Relaxed crystal structures

BaNi2 (P21/m), relaxed in r2SCAN+rVV10:
{"group": "P2_1/m", "cell": {"a": 4.57, "b": 4.069, "c": 8.897, "beta": 90.74}, "sites": [["Ba", "2e", 0.2399, 0.25, 0.2727], ["Ni", "2e", 0.1227, 0.25, 0.9537], ["Ni", "2e", 0.6277, 0.25, -0.0004]]}

NiS2 (Fd-3m), relaxed in r2SCAN+rVV10:
{"group": "Fd-3m", "origin": 2, "cell": {"a": 9.336}, "sites": [["Ni", "16d", 0.5, 0.5, 0.5], ["S", "32e", 0.2599, 0.2599, 0.2599]]}

NiSeS (F-43m), relaxed in r2SCAN+rVV10:
{"group": "F-43m", "cell": {"a": 9.573}, "sites": [["Ni", "16e", 0.6207, 0.6207, 0.6207], ["S", "16e", 0.3866, 0.3866, 0.3866], ["Se", "16e", 0.8683, 0.8683, 0.8683]]}

NiSeS (I4/m), relaxed in r2SCAN+rVV10:
{"group": "I4/m", "cell": {"a": 11.451, "c": 3.463}, "sites": [["Ni", "8h", 0.3542, 0.1642, 0], ["Se", "8h", 0.1468, 0.1916, 0], ["S", "8h", 0.5461, 0.1796, 0]]}

NiS2 (P-3m1), relaxed in r2SCAN+rVV10:
{"group": "P-3m1", "cell": {"a": 3.348, "c": 4.83}, "sites": [["Ni", "1a", 0, 0, 0], ["S", "2d", "1/3", "2/3", 0.2398]]}

Ni2TeS3 (R-3m), relaxed in r2SCAN+rVV10:
{"group": "R-3m", "cell": {"a": 7.027, "c": 15.494}, "sites": [["Ni", "3a", 0, 0, 0], ["Ni", "9d", 0.5, 0, 0.5], ["Te", "6c", 0, 0, 0.2711], ["S", "18h", 0.144, 0.856, 0.0914]]}

Ni2TeS3 (P4332), relaxed in r2SCAN+rVV10:
{"group": "P4_332", "cell": {"a": 9.567}, "sites": [["Ni", "4b", 0.625, 0.625, 0.625], ["Ni", "12d", 0.125, 0.3686, 0.8814], ["Te", "8c", 0.3659, 0.3659, 0.3659], ["S", "24e", 0.3893, 0.6093, 0.617]]}

NiSeS (Imma), relaxed in r2SCAN+rVV10:
{"group": "Imma", "cell": {"a": 6.546, "b": 7.033, "c": 9.489}, "sites": [["Ni", "4a", 0, 0, 0], ["Ni", "4c", 0.25, 0.25, 0.25], ["Se", "8i", 0.2448, 0.25, -0.0007], ["S", "8h", 0, 0.0329, 0.2339]]}

Ni2TeS3 (P21), relaxed in r2SCAN+rVV10:
{"group": "P2_1", "cell": {"a": 5.912, "b": 5.848, "c": 5.927, "beta": 89.81}, "sites": [["Ni", "2a", 0.0182, 0.0241, 0.7361], ["Ni", "2a", 0.5011, 0, 0.2744], ["Te", "2a", 0.3761, 0.3955, 0.1306], ["S", "2a", 0.613, 0.6267, 0.3708], ["S", "2a", 0.1066, 0.6195, 0.6417], ["S", "2a", 0.8974, 0.4084, 0.8431]]}

Ni2TeS3 (P-3m1), relaxed in r2SCAN+rVV10:
{"group": "P-3m1", "cell": {"a": 6.915, "c": 5.014}, "sites": [["Ni", "1a", 0, 0, 0], ["Ni", "3e", 0.5, 0, 0], ["Te", "2d", "1/3", "2/3", 0.3325], ["S", "6i", 0.8278, 0.1722, 0.2133]]}
